Relaxed structures from a DFT study of a Si dangling bond (backed by two N and one O) near the interface of Si2N2O on Si(001)

They can include metastable forms and reference structures, such as a clean host or a free molecule. Learned potentials proposed many of the starting structures, and made any amorphous part.

A periodic cell (H15N100O50Si322, charge +1), relaxed in HSE06:
487
Lattice="11.5491 11.5491 0 -11.5491 11.5491 0 -0.0578 0.2343 28.0609" pbc="T T T"
O -4.218 7.473 0.102
O 7.297 7.525 0.072
N -0.214 0.234 0.162
N -0.23 11.75 0.19
N -8.043 14.904 0.373
N 3.506 14.867 0.362
Si -2.052 3.911 0.736
Si -5.014 11.515 0.678
Si 6.554 11.506 0.679
Si -2.04 15.453 0.731
Si 5.844 7.694 0.839
Si -5.679 7.636 0.865
Si -10.16 11.885 0.889
Si 1.374 11.876 0.911
Si 5.097 15.245 0.936
Si -6.445 15.26 0.949
Si 1.358 19.309 0.904
Si -1.106 7.806 1.033
Si 1.324 7.765 0.976
Si -1.857 11.651 0.996
Si 9.714 11.651 0.981
Si -1.078 19.356 1.007
Si 2.083 15.56 1.14
Si 2.08 4.021 1.165
Si -9.654 9.805 2.034
Si -1.941 5.862 2.108
Si -5.595 9.658 2.092
Si 5.956 9.676 2.11
Si 1.889 9.814 2.068
Si -5.736 13.371 2.131
Si 5.818 13.365 2.12
Si -1.932 17.417 2.087
Si 5.559 5.751 2.165
Si 5.572 17.264 2.194
Si -2.016 2.059 2.257
Si -1.81 9.685 2.274
Si -2.021 13.612 2.265
Si -1.789 21.231 2.256
Si 1.675 2.078 2.421
Si 1.908 5.971 2.396
Si 1.671 13.633 2.421
Si 1.914 17.523 2.364
Si -7.655 9.762 3.377
Si 3.895 9.766 3.395
Si -3.922 17.382 3.433
Si -3.923 5.815 3.46
Si -7.742 13.467 3.497
Si 3.806 13.466 3.49
Si -0.091 5.774 3.62
Si -3.782 9.623 3.579
Si 7.787 9.623 3.572
Si 0.078 9.75 3.634
Si -3.923 13.547 3.605
Si 7.63 13.543 3.598
Si -0.08 17.325 3.601
Si 0.095 21.299 3.617
Si 3.824 5.941 3.7
Si 3.814 17.481 3.695
Si -0.187 2.044 3.75
Si -0.189 13.595 3.754
Si -3.882 3.939 4.906
Si 3.832 3.886 4.872
Si -3.877 7.708 4.92
Si -0.024 7.767 4.93
Si -7.69 7.902 4.916
Si 3.862 7.905 4.927
Si -7.725 11.593 4.891
Si -3.857 11.587 4.918
Si 3.824 11.602 4.897
Si 7.697 11.585 4.914
Si 3.829 15.432 4.87
Si -3.888 15.504 4.893
Si -3.87 19.259 4.913
Si -0.017 19.316 4.916
Si -0.037 0.075 5.016
Si -0.04 11.63 5.024
Si -0.075 3.944 5.062
Si -0.076 15.501 5.056
Si -2.011 3.938 6.345
Si 1.929 3.899 6.275
Si -5.79 7.804 6.304
Si -1.955 7.753 6.304
Si 1.919 7.789 6.279
Si 5.768 7.806 6.304
Si -9.626 11.622 6.3
Si -5.797 11.613 6.26
Si -1.976 11.599 6.34
Si 1.922 11.624 6.304
Si 5.757 11.613 6.26
Si 9.578 11.598 6.336
Si 1.926 15.446 6.274
Si -5.808 15.492 6.252
Si -2.015 15.496 6.334
Si 5.738 15.487 6.253
Si -1.947 19.302 6.295
Si 1.92 19.337 6.273
Si 1.937 5.83 7.617
Si 5.733 5.846 7.64
Si -5.791 13.563 7.611
Si 5.759 13.561 7.613
Si 1.938 17.379 7.613
Si 5.731 17.392 7.64
Si -1.966 5.844 7.694
Si -9.654 9.7 7.657
Si -5.791 9.726 7.666
Si -1.977 9.68 7.689
Si 1.895 9.702 7.661
Si 5.761 9.727 7.667
Si 9.575 9.678 7.684
Si -9.627 13.548 7.654
Si 9.579 13.545 7.669
Si -1.974 13.553 7.664
Si 1.919 13.55 7.656
Si -1.965 17.396 7.691
Si -0.019 2.003 8.996
Si -3.903 5.836 9.029
Si 0.007 5.803 8.984
Si 3.822 5.821 9.016
Si -7.723 9.718 9.02
Si -0.023 9.692 9.022
Si 3.827 9.718 9.02
Si -7.703 13.576 8.994
Si -3.895 13.558 9.014
Si -0.024 13.554 8.994
Si 3.845 13.574 8.994
Si 7.655 13.556 9.015
Si -3.901 17.386 9.028
Si 0.008 17.352 8.981
Si 3.82 17.369 9.015
Si -0.022 21.242 9.02
Si -3.895 9.723 9.056
Si 7.657 9.723 9.054
Si 0.004 7.724 10.323
Si 3.824 7.758 10.332
Si 0.005 19.273 10.32
Si 3.825 19.307 10.331
Si -0.018 0.096 10.362
Si -0.006 3.901 10.399
Si -3.906 7.767 10.36
Si 7.644 7.767 10.359
Si -0.02 11.646 10.361
Si -7.713 11.678 10.364
Si -3.891 11.67 10.407
Si 3.835 11.677 10.365
Si 7.659 11.668 10.407
Si -7.733 15.457 10.417
Si -3.889 15.454 10.412
Si -0.007 15.45 10.397
Si 3.815 15.455 10.416
Si 7.661 15.453 10.413
Si -1.935 7.729 11.635
Si -1.934 19.278 11.634
Si -5.83 7.73 11.707
Si 5.719 7.73 11.706
Si 1.917 7.76 11.693
Si -9.636 11.715 11.718
Si -1.936 11.655 11.723
Si 1.911 11.714 11.718
Si 9.614 11.656 11.724
Si 1.918 19.309 11.69
Si -1.938 3.894 11.761
Si 1.894 3.9 11.814
Si -5.823 11.678 11.77
Si 5.727 11.679 11.77
Si -5.817 15.433 11.79
Si -1.938 15.443 11.76
Si 1.893 15.447 11.812
Si 5.732 15.433 11.788
Si -9.639 9.744 12.947
Si -1.923 9.657 12.945
Si -1.92 21.205 12.944
Si -5.852 9.68 12.988
Si 1.906 9.743 12.95
Si 5.696 9.68 12.986
Si -1.973 5.861 13.056
Si 1.922 5.872 13.115
Si -5.805 17.37 13.109
Si -1.972 17.409 13.055
Si 1.922 17.421 13.108
Si 5.745 17.368 13.11
Si -1.894 1.981 13.174
Si -1.893 13.53 13.172
Si 5.72 13.562 13.249
Si -9.658 13.546 13.258
Si 1.888 13.544 13.258
Si -5.829 13.56 13.251
Si -3.879 9.546 14.203
Si 7.671 9.547 14.198
Si -7.776 9.697 14.336
Si 3.773 9.699 14.336
Si 0.002 9.829 14.276
Si 0.006 21.376 14.272
Si -0.056 5.993 14.387
Si -0.052 17.538 14.383
Si -3.875 5.779 14.46
Si 3.853 5.802 14.507
Si -3.816 13.485 14.517
Si 7.73 13.49 14.519
Si -3.875 17.329 14.457
Si 3.85 17.35 14.502
Si -0.032 2.038 14.682
Si -7.758 13.532 14.704
Si 3.79 13.533 14.699
Si -0.034 13.588 14.684
Si -3.887 11.368 15.595
Si 7.661 11.37 15.588
Si -3.949 7.751 15.725
Si 3.78 7.806 15.718
Si -0.023 8.002 15.663
Si -3.941 19.302 15.72
Si 3.776 19.352 15.714
Si -0.011 19.546 15.656
Si 0 4.186 15.841
Si 0.004 15.736 15.843
Si -3.739 3.893 15.892
Si -7.75 11.437 15.908
Si 3.801 11.442 15.905
Si -0.107 11.495 15.94
Si -3.732 15.439 15.884
Si -0.102 23.043 15.934
Si 3.817 3.999 16.081
Si 3.806 15.549 16.074
Si -1.997 8.225 16.904
Si -5.702 10.682 16.894
Si 5.849 10.687 16.891
Si -1.983 19.776 16.89
Si 5.663 8.17 17.05
Si 1.853 7.869 17.074
Si -5.897 8.171 17.052
Si 1.857 19.407 17.08
Si -2.178 11.116 17.166
Si 9.377 11.128 17.15
Si -5.638 15.2 17.225
Si 5.891 15.217 17.221
Si -1.821 4.424 17.302
Si 1.803 4.63 17.31
Si -9.716 11.097 17.259
Si 1.835 11.11 17.256
Si -1.821 15.976 17.297
Si 1.802 16.18 17.321
N 1.681 6.295 18.009
N 1.902 9.455 17.977
N -2.453 9.587 18.048
N 9.123 9.596 18.028
O -2.243 12.539 18.022
O 9.293 12.554 18.001
N 1.691 17.841 18.024
N 1.912 20.988 17.981
H -1.498 3.359 18.273
N -5.443 13.731 18.265
N 6.081 13.744 18.258
H -1.508 14.907 18.266
O 5.344 7.238 18.411
O -6.233 7.255 18.417
Si -1.773 18.136 18.442
O 1.505 3.49 18.476
Si -1.79 6.582 18.45
O 1.502 15.032 18.48
N -9.605 12.201 18.608
N 1.938 12.186 18.628
N -5.2 16.219 18.617
N 6.296 16.236 18.62
Si -5.384 12.033 18.728
Si 6.151 12.05 18.719
N -3.296 7.155 19.08
N -3.274 18.717 19.077
Si 1.74 2.201 19.416
Si 5.531 5.95 19.397
Si 1.738 13.744 19.421
Si 5.489 17.52 19.415
Si -3.258 8.847 19.469
Si 8.332 8.862 19.451
Si -2.682 12.984 19.503
Si 8.85 13.015 19.477
Si -4.875 14.793 19.506
Si 6.637 14.81 19.502
Si 1.105 6.545 19.65
N -0.535 7.037 19.639
N -6.684 11.208 19.607
N 4.855 11.209 19.606
N -0.523 18.585 19.629
Si 1.637 9.471 19.674
Si -8.227 11.88 19.709
Si 3.313 11.882 19.738
Si 1.117 18.089 19.674
Si 1.669 20.991 19.684
H -3.656 6.673 19.897
O -4.735 9.39 19.942
O 6.855 9.41 19.907
N -4.048 12.023 19.885
N 7.494 12.042 19.871
H -3.621 18.241 19.902
N 4.131 5.098 19.954
O 0.065 9.65 20.029
N -8.171 13.587 19.971
N 3.377 13.591 19.973
N -3.276 14.548 19.982
N 8.242 14.572 19.958
N 4.1 16.675 19.999
O 0.098 21.193 20.04
N 2.104 7.91 20.286
N 2.109 19.442 20.339
O 10.123 12.733 20.44
O -1.415 12.683 20.468
N -9.016 10.617 20.61
Si -0.717 8.393 20.709
Si 5.555 10.026 20.72
N 2.498 10.622 20.653
Si -7.408 14.939 20.655
Si 4.118 14.96 20.664
Si -0.689 19.934 20.71
N 1.354 5.301 20.751
O -5.297 6.471 20.821
Si -6.039 10.015 20.76
O -5.817 14.656 20.841
O 5.71 14.669 20.843
N 1.333 16.844 20.781
O -5.267 17.987 20.819
N 0.818 2.494 20.938
N -2.334 8.775 20.939
N 0.824 14.007 20.942
N -2.3 20.355 20.921
Si 3.014 5.443 21.175
Si 2.989 17.016 21.244
N -6.831 8.592 21.441
N 4.783 8.58 21.351
Si -0.7 2.079 21.583
Si -4.059 11.884 21.599
Si 7.511 11.894 21.584
Si -0.673 13.565 21.612
Si -3.112 3.269 21.669
Si 3.147 8.106 21.663
Si -3.082 14.786 21.695
O -1.501 3.506 21.776
Si 1.355 3.903 21.782
O -1.472 14.987 21.828
Si 1.338 15.432 21.787
Si 3.067 19.677 21.809
N 3.079 3.882 21.873
N 3.055 15.421 21.88
N 6.049 11.129 21.984
N -5.534 11.153 22.001
H -3.852 4.44 22.118
Si -5.664 7.437 22.101
Si 5.946 7.45 22.067
H -3.812 15.966 22.139
O -0.038 8.199 22.182
O -0.037 19.697 22.181
Si 2.455 10.716 22.339
Si -9.126 10.784 22.283
N -2.851 10.959 22.337
N 8.73 10.988 22.335
N 3.106 6.581 22.414
Si -2.901 9.28 22.47
Si 8.709 9.304 22.461
N -3.486 13.3 22.504
N 8.049 13.325 22.482
N 3.052 18.125 22.517
N -4.408 8.462 22.739
N 7.202 8.458 22.721
O -7.944 11.744 22.731
O -10.452 11.466 22.849
O 3.638 11.674 22.757
N 2.702 9.157 22.935
N -8.981 9.26 22.985
O 1.163 11.197 23.133
N -0.785 1.444 23.21
Si -6.429 11.904 23.226
Si 5.163 11.861 23.223
N -0.739 12.865 23.215
N 0.815 4.302 23.432
Si -2.397 12.227 23.409
Si 9.151 12.279 23.402
N -6.388 13.624 23.395
N 5.154 13.569 23.387
H -5.501 14.106 23.415
H 6.025 14.079 23.42
N 0.793 15.783 23.436
N -6.179 6.365 23.463
N 5.387 6.425 23.463
H -4.789 8.801 23.622
Si -0.518 8.096 23.722
H 6.872 8.698 23.653
Si -0.458 19.599 23.741
Si 0.827 1.125 23.889
O -3.615 6.049 23.871
Si 3.773 6.016 23.9
N -1.873 9.12 23.915
O -3.61 17.593 23.878
N -1.804 20.677 23.9
N -1.039 6.511 23.953
Si 0.843 12.545 23.971
N 2.185 13.638 23.973
N -9.337 13.739 23.97
Si 3.762 17.503 23.991
N -1.032 18.03 23.962
Si 3.859 14.131 24.31
Si -7.67 14.214 24.32
Si -0.248 5.113 24.413
N 3.475 15.84 24.444
Si -0.24 16.629 24.426
N 3.481 4.42 24.488
Si 2.413 8.75 24.5
Si -5.037 5.958 24.615
Si -5.028 17.534 24.624
Si 2.165 20.891 24.641
Si 1.882 3.733 24.687
Si 1.872 15.203 24.674
Si -2.36 5.945 24.837
N 0.797 8.266 24.83
N -6.168 11.392 24.826
N 5.468 11.362 24.816
Si -2.351 17.47 24.845
N 0.871 19.73 24.838
N -3.036 11.567 24.908
N 8.543 11.584 24.902
N -1.67 4.368 25.033
H -9.84 10.665 24.953
N -1.681 15.887 25.034
H 5.527 10.4 25.105
H -6.395 10.457 25.135
N 3.088 7.166 25.169
O 6.55 16.017 25.248
Si -2.383 10.029 25.29
Si 9.229 10.05 25.263
O -5.024 16.051 25.268
N 3.206 18.323 25.409
O 0.629 12.114 25.519
O -10.966 12.302 25.451
O -8.12 9.29 25.73
O -5.133 7.104 25.772
O 6.421 7.161 25.751
O 3.174 9.524 25.757
N 0.692 5.539 25.872
Si 1.366 7.05 25.922
N 0.689 17.042 25.863
Si 1.511 18.507 25.87
N 4.123 13.597 25.973
N -7.409 13.687 25.979
O -3.513 9.188 26.108
O 8.101 9.2 26.087
Si 5.434 12.523 26.076
Si -6.127 12.563 26.07
N -4.67 13.521 26.132
O -2.651 6.696 26.246
N 6.872 13.509 26.16
N 1.642 3.274 26.345
O -1.184 10.46 26.307
N -1.724 13.263 26.313
N 9.803 13.301 26.327
N 1.624 14.75 26.34
O -2.669 18.221 26.253
O -1.111 22.055 26.26
Si -3.281 12.536 26.371
Si 8.27 12.538 26.374
Si -1.785 3.443 26.46
Si 10.99 12.042 26.537
Si -1.772 14.959 26.46
Si -3.88 7.703 26.606
Si -0.568 11.974 26.567
Si -4.661 15.177 26.617
Si 6.881 15.173 26.617
Si -3.857 19.277 26.592
Si 3.535 19.49 26.646
Si 3.431 8.181 26.695
Si -8.602 14.01 27.159
Si 2.94 13.96 27.156
Si 0.799 4.425 27.285
Si 0.806 15.943 27.258
N -3.172 3.889 27.378
N 1.947 7.674 27.412
N -3.162 15.409 27.377
N 1.975 19.206 27.386
O -6.108 11.711 27.466
O 5.47 11.65 27.459
O -5.74 15.774 27.619
O 5.793 15.776 27.604
N -0.761 4.003 27.706
O -6.854 8.027 27.73
H -1.531 8.166 27.67
O 4.665 8.179 27.676
N -0.752 15.518 27.707
H -1.553 19.726 27.659
O 2.409 12.55 27.819
O -9.141 12.59 27.789
N 8.154 11.844 28.006
N -3.412 11.859 28.01

A periodic cell (H15N100O50Si322, net moment 1 μB), relaxed in HSE06:
487
Lattice="11.5491 11.5491 0 -11.5491 11.5491 0 -0.0578 0.2343 28.0609" pbc="T T T"
O -4.212 7.477 0.097
O 7.322 7.504 0.087
N -0.216 0.227 0.167
N -0.216 11.758 0.17
N -8.041 14.882 0.372
N 3.507 14.873 0.369
Si -2.042 3.916 0.727
Si -5.002 11.508 0.675
Si 6.547 11.5 0.677
Si -2.041 15.453 0.729
Si 5.854 7.667 0.834
Si -5.67 7.635 0.863
Si 1.345 7.764 0.912
Si -10.163 11.881 0.893
Si 1.384 11.873 0.901
Si 5.102 15.243 0.94
Si -6.446 15.25 0.942
Si 1.36 19.309 0.909
Si -1.087 7.807 1.02
Si -1.841 11.649 0.983
Si 9.71 11.651 0.981
Si -1.076 19.355 1.012
Si 2.082 4.024 1.144
Si 2.083 15.564 1.144
Si -9.654 9.805 2.04
Si 1.892 9.801 2.048
Si -1.932 5.867 2.1
Si -5.588 9.655 2.093
Si 5.958 9.659 2.099
Si -5.732 13.365 2.127
Si 5.818 13.361 2.123
Si -1.93 17.415 2.09
Si 5.569 5.736 2.171
Si 5.58 17.264 2.194
Si -2.013 2.063 2.253
Si -1.796 9.683 2.264
Si -2.013 13.608 2.258
Si -1.791 21.231 2.259
Si 1.676 2.086 2.412
Si 1.914 5.982 2.37
Si 1.674 13.631 2.416
Si 1.917 17.526 2.368
Si -7.651 9.761 3.376
Si 3.896 9.762 3.382
Si -3.919 17.374 3.439
Si -3.913 5.815 3.456
Si -7.743 13.466 3.491
Si 3.807 13.464 3.49
Si -0.078 5.775 3.607
Si -3.77 9.623 3.573
Si 7.783 9.622 3.569
Si 0.09 9.748 3.624
Si -3.917 13.543 3.599
Si 7.633 13.543 3.596
Si -0.078 17.324 3.603
Si 0.094 21.298 3.62
Si -0.184 2.044 3.746
Si 3.821 5.937 3.69
Si 3.821 17.481 3.695
Si -0.184 13.592 3.751
Si -3.878 3.94 4.904
Si 3.833 3.886 4.866
Si -3.871 7.708 4.917
Si -0.019 7.766 4.922
Si -7.686 7.901 4.916
Si 3.863 7.902 4.918
Si -7.723 11.595 4.888
Si -3.852 11.585 4.915
Si 3.826 11.595 4.891
Si 7.699 11.584 4.911
Si 3.831 15.431 4.87
Si -3.882 15.497 4.894
Si -3.869 19.257 4.912
Si -0.017 19.315 4.918
Si -0.035 0.077 5.015
Si -0.037 11.626 5.019
Si -0.071 3.947 5.055
Si -0.072 15.498 5.054
Si -5.807 15.489 6.248
Si -2.007 3.939 6.341
Si 1.93 3.897 6.272
Si -5.784 7.805 6.301
Si -1.949 7.752 6.3
Si 1.922 7.788 6.274
Si 5.767 7.805 6.3
Si -9.624 11.622 6.298
Si -5.794 11.613 6.257
Si -1.972 11.598 6.337
Si 1.924 11.622 6.301
Si 5.757 11.613 6.256
Si 9.579 11.598 6.335
Si 1.929 15.445 6.274
Si -2.011 15.492 6.335
Si 5.741 15.487 6.251
Si -1.947 19.301 6.296
Si 1.922 19.337 6.273
Si 1.938 5.829 7.613
Si 5.734 5.844 7.637
Si -5.79 13.562 7.609
Si 5.759 13.56 7.611
Si 1.939 17.378 7.613
Si 5.733 17.393 7.638
Si -1.964 5.844 7.692
Si -9.653 9.7 7.657
Si -5.789 9.726 7.665
Si -1.974 9.678 7.687
Si 1.897 9.7 7.658
Si 5.761 9.726 7.664
Si 9.575 9.678 7.684
Si -9.626 13.548 7.652
Si -1.971 13.549 7.665
Si 1.921 13.548 7.654
Si 9.581 13.546 7.668
Si -1.964 17.394 7.69
Si -0.019 2.003 8.996
Si -3.901 5.836 9.028
Si 0.009 5.802 8.982
Si 3.822 5.821 9.014
Si -7.722 9.718 9.02
Si -0.022 9.693 9.021
Si 3.828 9.718 9.019
Si -7.702 13.575 8.994
Si -3.894 13.558 9.013
Si -0.022 13.553 8.995
Si 3.846 13.575 8.994
Si 7.656 13.556 9.014
Si -3.901 17.385 9.027
Si 0.009 17.351 8.981
Si 3.822 17.37 9.015
Si -0.022 21.242 9.02
Si -3.893 9.723 9.054
Si 7.657 9.723 9.053
Si 0.004 7.724 10.322
Si 3.825 7.758 10.331
Si 0.005 19.273 10.321
Si 3.825 19.308 10.332
Si -0.018 0.096 10.363
Si -0.007 3.901 10.398
Si -3.906 7.767 10.359
Si 7.644 7.767 10.358
Si -0.02 11.645 10.362
Si -7.713 11.678 10.365
Si -3.891 11.67 10.407
Si 3.836 11.677 10.366
Si 7.659 11.669 10.407
Si -7.734 15.456 10.416
Si -3.889 15.454 10.412
Si -0.007 15.45 10.398
Si 3.815 15.456 10.416
Si 7.66 15.453 10.413
Si -1.936 7.729 11.635
Si -1.935 19.279 11.634
Si -5.829 7.73 11.708
Si 5.72 7.73 11.706
Si 1.917 7.76 11.692
Si -9.637 11.715 11.72
Si -1.937 11.656 11.725
Si 1.911 11.715 11.72
Si 9.614 11.656 11.725
Si 1.917 19.31 11.692
Si -1.939 3.894 11.762
Si 1.893 3.9 11.814
Si -5.823 11.679 11.772
Si 5.726 11.679 11.771
Si -5.817 15.434 11.79
Si -1.939 15.443 11.761
Si 1.892 15.449 11.814
Si 5.732 15.433 11.79
Si -1.924 9.656 12.946
Si -1.922 21.205 12.945
Si -9.642 9.744 12.951
Si -5.853 9.68 12.989
Si 1.906 9.744 12.951
Si 5.695 9.679 12.986
Si -1.975 5.861 13.057
Si 1.921 5.873 13.114
Si -5.805 17.37 13.11
Si -1.974 17.41 13.057
Si 1.92 17.422 13.113
Si 5.743 17.369 13.111
Si -1.894 1.982 13.176
Si -1.895 13.532 13.176
Si -9.661 13.546 13.261
Si 1.887 13.545 13.26
Si -5.831 13.562 13.253
Si 5.718 13.562 13.252
Si -3.879 9.547 14.205
Si 7.669 9.546 14.201
Si -7.777 9.698 14.337
Si 3.772 9.697 14.336
Si 0.001 9.827 14.276
Si 0.002 21.377 14.276
Si -0.057 5.994 14.387
Si -0.056 17.542 14.387
Si -3.876 5.781 14.462
Si 3.851 5.803 14.507
Si -3.819 13.491 14.523
Si 7.73 13.491 14.522
Si -3.876 17.331 14.461
Si 3.849 17.352 14.506
Si -0.034 2.04 14.688
Si -7.76 13.534 14.706
Si 3.788 13.532 14.704
Si -0.035 13.589 14.688
Si -3.89 11.371 15.595
Si 7.658 11.369 15.59
Si -3.949 7.753 15.727
Si 3.775 7.805 15.719
Si -0.022 8 15.664
Si -3.947 19.303 15.726
Si 3.774 19.354 15.719
Si -0.02 19.55 15.664
Si 0 4.192 15.846
Si 0 15.74 15.846
Si -3.738 3.894 15.895
Si -7.752 11.439 15.909
Si 3.797 11.438 15.908
Si -0.109 11.493 15.94
Si -3.738 15.445 15.893
Si -0.107 23.042 15.94
Si 3.81 4.003 16.083
Si 3.805 15.55 16.08
Si -1.995 8.227 16.906
Si -5.703 10.688 16.896
Si 5.846 10.686 16.893
Si -1.994 19.778 16.904
Si 1.851 7.865 17.081
Si -5.897 8.173 17.055
Si 5.654 8.173 17.055
Si 1.852 19.413 17.083
Si -2.181 11.121 17.165
Si 9.367 11.123 17.159
Si -5.65 15.213 17.231
Si 5.893 15.213 17.225
Si -1.822 4.43 17.306
Si 1.8 4.641 17.322
Si -9.719 11.102 17.262
Si 1.83 11.101 17.259
Si -1.823 15.98 17.304
Si 1.798 16.188 17.325
N 1.686 6.301 18.024
N 1.905 9.443 17.979
N -2.45 9.592 18.043
N 9.103 9.595 18.041
O -2.249 12.546 18.018
O 9.29 12.553 18.003
N 1.686 17.848 18.026
N 1.906 20.992 17.982
H -1.501 3.36 18.271
N -5.454 13.739 18.263
N 6.087 13.738 18.258
H -1.507 14.91 18.269
O -6.226 7.252 18.416
O 5.33 7.25 18.415
O 1.497 3.495 18.477
Si -1.78 6.589 18.457
O 1.492 15.043 18.482
Si -1.779 18.139 18.454
N -9.608 12.205 18.608
N 1.94 12.204 18.605
N -5.233 16.232 18.627
N 6.301 16.232 18.622
Si -5.389 12.042 18.729
Si 6.159 12.042 18.725
N -3.289 7.161 19.085
N -3.285 18.713 19.085
Si 1.735 2.206 19.419
Si 5.508 5.97 19.419
Si 1.731 13.752 19.42
Si 5.497 17.519 19.417
Si -3.25 8.855 19.47
Si 8.306 8.857 19.47
Si -2.692 12.998 19.498
Si 8.851 13.007 19.484
Si -4.897 14.803 19.508
Si 6.64 14.804 19.503
N -0.528 7.039 19.64
N -6.687 11.213 19.606
N 4.863 11.214 19.604
N -0.527 18.589 19.636
Si 1.118 6.551 19.679
Si 1.66 9.449 19.683
Si -8.229 11.89 19.713
Si 3.32 11.89 19.71
Si 1.116 18.098 19.68
Si 1.662 20.998 19.687
H -3.645 6.682 19.905
O -4.732 9.393 19.93
O 6.823 9.395 19.927
N -4.051 12.028 19.881
N 7.5 12.029 19.874
H -3.64 18.235 19.906
N 4.116 5.127 19.994
O 0.084 9.647 20.031
N -8.173 13.599 19.965
N 3.372 13.598 19.964
N -3.295 14.559 19.972
N 8.242 14.564 19.961
N 4.105 16.678 19.997
O 0.088 21.195 20.038
N 2.109 7.904 20.334
N 2.109 19.451 20.338
O 10.125 12.723 20.442
O -1.424 12.707 20.462
N -9.019 10.622 20.61
N 2.53 10.621 20.604
Si -0.705 8.396 20.714
Si 5.522 10.017 20.749
Si -7.424 14.96 20.661
Si 4.117 14.961 20.66
Si -0.7 19.941 20.717
N 1.351 5.307 20.777
O -5.289 6.472 20.823
Si -6.033 10.016 20.755
O -5.833 14.663 20.842
O 5.708 14.664 20.84
N 1.34 16.855 20.782
O -5.282 18.025 20.825
N 0.812 2.49 20.933
N -2.322 8.795 20.933
N 0.811 14.029 20.937
N -2.315 20.347 20.933
Si 3.007 5.47 21.239
Si 2.996 17.019 21.242
N -6.822 8.592 21.435
N 4.734 8.597 21.431
Si -0.7 2.071 21.586
Si -4.055 11.886 21.597
Si 7.501 11.887 21.59
Si -0.692 13.598 21.608
Si -3.112 3.261 21.674
Si -3.104 14.801 21.687
O -1.504 3.495 21.776
Si 1.35 3.897 21.786
Si 3.082 8.129 21.799
O -1.495 15.023 21.803
Si 1.341 15.441 21.788
Si 3.076 19.68 21.805
N 3.067 3.877 21.878
N 3.058 15.425 21.878
N -5.526 11.143 21.995
N 6.034 11.14 21.99
H -3.855 4.432 22.119
Si -5.65 7.444 22.102
Si 5.91 7.454 22.102
H -3.842 15.976 22.13
O -0.046 8.181 22.185
O -0.038 19.711 22.185
Si -9.126 10.779 22.284
Si 2.438 10.763 22.279
N -2.842 10.972 22.342
N 8.718 10.979 22.34
N 3.071 6.582 22.505
Si -2.876 9.289 22.473
Si 8.691 9.296 22.475
N -3.501 13.311 22.494
N 8.046 13.318 22.483
N 3.062 18.13 22.513
N -4.388 8.466 22.735
N 7.177 8.472 22.737
O -7.937 11.726 22.733
O 3.623 11.717 22.723
O -10.461 11.446 22.844
O 1.094 11.402 22.855
N 2.583 9.243 22.985
N -8.972 9.255 22.985
N -0.791 1.428 23.208
Si -6.42 11.885 23.227
Si 5.14 11.874 23.223
N -0.781 12.943 23.23
N 0.801 4.261 23.427
Si -2.405 12.253 23.412
Si 9.147 12.269 23.404
N -6.386 13.597 23.395
N 5.164 13.583 23.396
H -5.509 14.095 23.413
H 6.036 14.09 23.421
N 0.799 15.797 23.435
N -6.171 6.379 23.466
N 5.386 6.399 23.469
H -4.764 8.798 23.622
H 6.805 8.793 23.63
Si -0.485 8.068 23.74
Si -0.458 19.609 23.746
Si 0.821 1.105 23.89
O -3.61 6.045 23.872
N -1.034 6.491 23.944
N -1.841 9.12 23.912
Si 0.829 12.595 23.915
O -3.6 17.597 23.876
N -1.811 20.676 23.908
Si 3.775 6.007 23.994
N -9.35 13.703 23.969
N 2.191 13.666 23.976
Si 3.77 17.517 23.99
N -1.025 18.038 23.963
Si 3.864 14.15 24.311
Si -7.681 14.182 24.309
Si -0.238 5.098 24.413
N 3.482 15.86 24.446
Si -0.237 16.637 24.425
N 3.488 4.349 24.455
Si -5.029 5.964 24.618
Si 2.082 9.43 24.62
Si -5.022 17.529 24.62
Si 2.176 20.896 24.641
Si 1.884 3.713 24.686
Si 1.878 15.225 24.68
Si -2.35 5.934 24.834
N 0.827 8.227 24.847
N -6.145 11.369 24.823
N 5.416 11.359 24.82
Si -2.346 17.478 24.845
N 0.873 19.744 24.841
H -9.816 10.675 24.944
N -3.025 11.568 24.909
N 8.537 11.579 24.906
N -1.672 4.354 25.028
N -1.674 15.894 25.034
H -6.35 10.43 25.134
H 5.228 10.416 25.127
Si -2.362 10.03 25.281
Si 9.219 10.044 25.273
O -5.001 16.042 25.262
O 6.545 16.023 25.253
N 3.205 6.873 25.384
O -10.98 12.273 25.448
N 3.208 18.338 25.405
O 0.609 12.129 25.457
O -8.116 9.299 25.739
N 0.714 5.513 25.84
O -5.124 7.113 25.772
O 6.437 7.143 25.761
O 3.289 9.421 25.776
Si 1.505 7 25.856
N 0.698 17.049 25.861
Si 1.513 18.517 25.87
N -7.414 13.647 25.974
N 4.128 13.623 25.977
O -3.492 9.187 26.103
O 8.101 9.195 26.105
Si -6.122 12.544 26.067
Si 5.426 12.529 26.072
N -4.668 13.511 26.136
N 6.871 13.507 26.148
O -2.647 6.685 26.244
N 1.639 3.239 26.347
O -1.168 10.468 26.302
N -1.722 13.271 26.315
N 9.801 13.294 26.335
N 1.627 14.761 26.345
O -2.65 18.225 26.257
O -1.126 22.046 26.276
Si -3.275 12.533 26.371
Si 8.267 12.535 26.374
Si -1.78 3.438 26.457
Si -0.558 11.987 26.543
Si 10.984 12.031 26.541
Si -1.77 14.965 26.458
Si -3.863 7.704 26.603
Si 3.492 8.036 26.639
Si -4.659 15.171 26.612
Si 6.884 15.17 26.615
Si -3.851 19.268 26.6
Si 3.537 19.497 26.65
Si -8.602 13.987 27.154
Si 2.944 13.971 27.156
Si 0.809 4.425 27.256
Si 0.807 15.953 27.261
N -3.169 3.881 27.377
N 1.955 7.673 27.389
N -3.161 15.408 27.378
N 1.977 19.209 27.39
O -6.092 11.689 27.463
O 5.459 11.669 27.463
O -5.739 15.764 27.615
O 5.8 15.769 27.609
N -0.754 4.006 27.698
O -6.852 8.025 27.736
O 4.683 8.113 27.698
H -1.553 8.17 27.67
N -0.751 15.527 27.707
H -1.543 19.726 27.663
O -9.135 12.567 27.797
O 2.415 12.556 27.809
N 8.148 11.844 28.009
N -3.401 11.853 28.009
